Relaxed structures from a DFT study of a Si dangling bond (backed by three C) near the interface of Al2O3 on 4H-SiC(0001)

They can include metastable forms and reference structures, such as a clean host or a free molecule. Learned potentials proposed many of the starting structures, and made any amorphous part.

A reaction's end (Al50C75H4O81Si75, charge +1, net moment 1 μB), relaxed in HSE06:
285
Lattice="11.0974 0 0 -0.4268 11.0892 0 0.2194 0.2714 24.2736" pbc="T T T"
C 8.167 0.793 0.126
C 10.316 3.079 0.23
C 7.304 3.743 0.217
C 4.272 4.435 0.181
C 6.475 6.653 0.229
C 0.428 8.205 0.21
C 5.575 9.623 0.186
C 0.047 0.087 0.29
C 5.164 1.515 0.32
C 3.42 7.513 0.283
C 8.67 8.909 0.254
C 2.579 10.476 0.276
C 2.205 2.334 0.373
C 1.281 5.232 0.368
C 9.452 5.976 0.431
Si 6.475 0.263 0.805
Si 8.597 2.518 0.794
Si 5.597 3.268 0.846
Si 4.729 6.188 0.769
Si 6.885 8.399 0.792
Si 0.45 1.838 0.885
Si 7.722 5.446 0.903
Si 1.694 7.012 0.868
Si 3.911 9.208 0.906
Si 0.865 9.897 0.885
Si 8.992 10.678 0.856
Si 3.48 1.071 0.986
Si 2.626 4.053 1.002
Si 9.905 7.698 0.99
Si 10.698 4.738 1.057
C 6.463 0.3 2.724
C 8.593 2.524 2.727
C 4.728 6.227 2.708
C 6.901 8.441 2.713
C 3.464 1.062 2.83
C 0.485 1.805 2.781
C 5.595 3.272 2.751
C 7.726 5.473 2.79
C 1.743 6.97 2.777
C 9.876 7.708 2.846
C 3.883 9.209 2.78
C 0.908 9.927 2.779
C 9.017 10.67 2.756
C 2.609 4.028 2.85
C 10.712 4.744 2.889
Si 5.18 7.952 3.35
Si 1.749 0.56 3.417
Si 9.862 1.306 3.391
Si 6.886 2.033 3.359
Si 3.905 2.794 3.432
Si 8.99 4.238 3.429
Si 6.012 4.999 3.381
Si 3.039 5.763 3.412
Si 8.154 7.206 3.402
Si 2.18 8.694 3.408
Si 10.293 9.444 3.415
Si 7.311 10.166 3.371
Si 4.339 10.918 3.406
Si 0.904 3.513 3.46
Si 0.056 6.482 3.46
C 1.755 0.56 5.309
C 9.866 1.31 5.294
C 6.879 2.043 5.269
C 3.896 2.788 5.319
C 0.907 3.516 5.339
C 9.003 4.255 5.317
C 6.018 5.003 5.28
C 3.04 5.75 5.309
C 0.057 6.48 5.341
C 8.154 7.217 5.297
C 5.175 7.958 5.261
C 2.187 8.695 5.306
C 10.296 9.445 5.306
C 7.308 10.172 5.274
C 4.326 10.924 5.291
Si 6.46 0.32 5.899
Si 3.466 1.058 5.919
Si 0.476 1.788 5.933
Si 8.575 2.533 5.918
Si 5.609 3.281 5.911
Si 2.615 4.022 5.934
Si 10.715 4.75 5.939
Si 7.723 5.495 5.915
Si 4.753 6.237 5.902
Si 1.765 6.974 5.941
Si 9.861 7.718 5.92
Si 6.876 8.452 5.904
Si 3.903 9.199 5.897
Si 0.906 9.923 5.928
Si 9.01 10.674 5.911
C 6.454 0.327 7.785
C 3.465 1.061 7.807
C 0.482 1.786 7.822
C 8.571 2.54 7.808
C 5.609 3.291 7.804
C 2.612 4.021 7.83
C 10.716 4.752 7.828
C 7.73 5.503 7.803
C 4.758 6.236 7.793
C 1.774 6.968 7.846
C 9.862 7.718 7.803
C 6.873 8.456 7.795
C 3.907 9.212 7.79
C 0.912 9.911 7.822
C 9.011 10.675 7.801
Si 8.148 0.812 8.427
Si 5.179 1.562 8.415
Si 2.192 2.29 8.444
Si 10.281 3.012 8.422
Si 4.325 4.516 8.432
Si 1.325 5.24 8.45
Si 9.43 6 8.435
Si 6.457 6.731 8.439
Si 3.508 7.487 8.382
Si 0.467 8.184 8.438
Si 8.575 8.95 8.425
Si 5.616 9.701 8.435
Si 2.616 10.429 8.44
Si 10.726 11.142 8.434
Si 7.308 3.795 8.451
C 8.136 0.811 10.322
C 5.175 1.576 10.288
C 10.261 2.979 10.301
C 4.307 4.508 10.341
C 9.431 6.012 10.313
C 6.438 6.737 10.332
C 3.589 7.561 10.284
C 8.556 8.962 10.303
C 5.641 9.729 10.339
C 10.737 11.116 10.324
C 2.195 2.291 10.358
C 7.31 3.818 10.373
C 1.289 5.17 10.377
H 2.536 7.843 10.428
C 0.435 8.168 10.352
C 2.618 10.431 10.352
Si 0.472 1.766 10.899
Si 8.549 2.521 10.893
Si 5.613 3.285 10.93
Si 10.616 4.692 10.935
Si 8.999 10.673 10.906
Si 6.435 0.357 10.969
Si 3.49 1.08 10.95
Si 2.623 3.998 10.971
Si 7.75 5.565 11.034
Si 4.75 6.229 10.959
Si 9.786 7.743 10.96
Si 6.867 8.456 10.991
Si 3.978 9.285 10.96
Si 0.915 9.89 10.974
Si 1.391 6.799 11.109
H 0.493 1.734 12.372
O 10.523 4.656 12.517
O 9.069 10.732 12.538
O 6.231 0.453 12.609
O 3.636 1.168 12.623
O 8.448 2.448 12.553
O 5.598 3.201 12.6
O 2.777 4.023 12.649
O 7.937 5.757 12.65
O 9.72 7.904 12.61
O 6.893 8.323 12.586
O 3.875 9.348 12.588
O 0.905 9.648 12.605
O 1.754 6.88 12.668
Al 4.298 10.891 13.49
Al 4.019 2.878 13.562
Al 8.063 7.429 13.559
Al 6.909 2.305 13.714
Al 9.358 4.038 13.687
Al 10.131 9.415 13.714
Al 9.573 1.014 13.763
Al 1.934 8.478 13.751
Al 2.57 5.351 14.017
O 10.345 2.579 14.134
O 10.491 11.089 14.401
O 7.971 1.005 14.606
O 5.111 1.872 14.614
O 7.73 3.741 14.572
O 8.657 8.904 14.619
O 2.692 10.096 14.589
O 2.856 7.045 14.725
O 3.944 4.347 14.758
O 0.42 8.717 14.793
O 2.032 1.667 14.881
Al 1.096 11.052 14.896
O 1.258 4.521 14.986
Al 0.703 2.774 15.085
O 9.767 5.17 15.057
O 5.158 10.442 15.129
O 7.63 6.796 15.238
Al 7.949 5.108 15.722
Al 6.688 11.166 15.785
Al 0.121 5.464 16.006
Al 3.82 9.594 16.052
Al 8.135 8.364 16.232
Al 4.739 1.362 16.257
Al 4.451 4.373 16.449
Al 2.832 7.146 16.495
O 10.951 2.369 16.646
O 0.968 6.865 16.633
Al 0.359 8.593 16.632
O 0.577 10.669 16.624
O 6.237 4.354 16.761
O 4.518 7.988 16.819
O 2.297 8.863 16.831
O 6.402 1.374 16.884
O 7.359 9.999 16.905
O 3.466 11.098 17.003
O 4.054 2.754 17.149
O 9.691 8.437 17.157
O 8.892 5.057 17.318
O 3.249 5.515 17.267
Al 0.234 0.936 17.597
Al 6.851 2.928 17.71
O 0.343 4.681 17.652
O 7.279 7.431 17.71
Al 10.035 3.551 17.767
Al 1.922 10.426 17.847
O 8.531 2.614 18.104
Al 5.618 7.768 18.206
O 1.856 1.076 18.381
Al 1.875 5.154 18.425
Al 8.636 6.47 18.363
Al 3.276 2.1 18.597
O 0.573 9.047 18.617
O 9.654 11.198 18.552
Al 7.116 10.295 18.691
O 5.536 9.466 18.888
Al 9.889 9.067 18.99
O 10.645 2.578 19.231
O 2.372 3.541 19.212
O 2.702 9.964 19.33
Al 9.145 1.435 19.409
O 6.156 3.451 19.364
O 9.813 7.231 19.425
O 7.366 0.797 19.546
O 4.599 1.17 19.484
O 5.349 6.45 19.516
O 8.179 9.287 19.621
O 1.693 6.423 19.683
Al 4.303 10.45 19.681
O 8.125 5.506 19.767
Al 1.773 8.412 19.844
Al 6.469 5.11 19.952
Al 1.007 2.831 20.132
Al 5.908 2.044 20.466
O 3.36 8.113 20.631
Al 9.425 6.288 20.929
O 10.198 9.69 20.96
O 1.516 1.361 21.053
Al 4.421 6.882 21.065
O 9.611 1.145 21.206
O 0.67 4.177 21.198
Al 1.504 5.807 21.431
Al 8.508 9.182 21.419
O 4.5 10.313 21.442
Al 11.15 0.252 21.502
O 1.36 9.105 21.522
O 4.414 2.548 21.611
O 3.418 5.463 21.609
O 11.024 6.845 21.734
O 8.278 7.394 21.721
O 7.201 2.334 21.792
O 6.44 5.141 21.786
O 5.722 7.867 21.858
O 9.243 4.695 22.02
O 7.257 10.353 21.975
Al 2.979 1.439 22.141
Al 3.017 9.325 22.054
Al 8.252 0.936 22.386
Al 7.655 3.954 22.523
Al -0.012 8.526 22.53
Al 5.741 9.586 22.495
Al 3.939 4.062 22.625
Al 6.88 6.779 22.574
Al 10.835 4.22 22.745
O 3.53 8.058 23.148
O 9.356 9.146 23.131
O 2.757 10.961 23.052
O 0.384 0.351 23.152
O 2.607 2.816 23.192
O 1.223 5.264 23.23
H 5.357 1.781 23.5
H 9.725 6.295 23.616
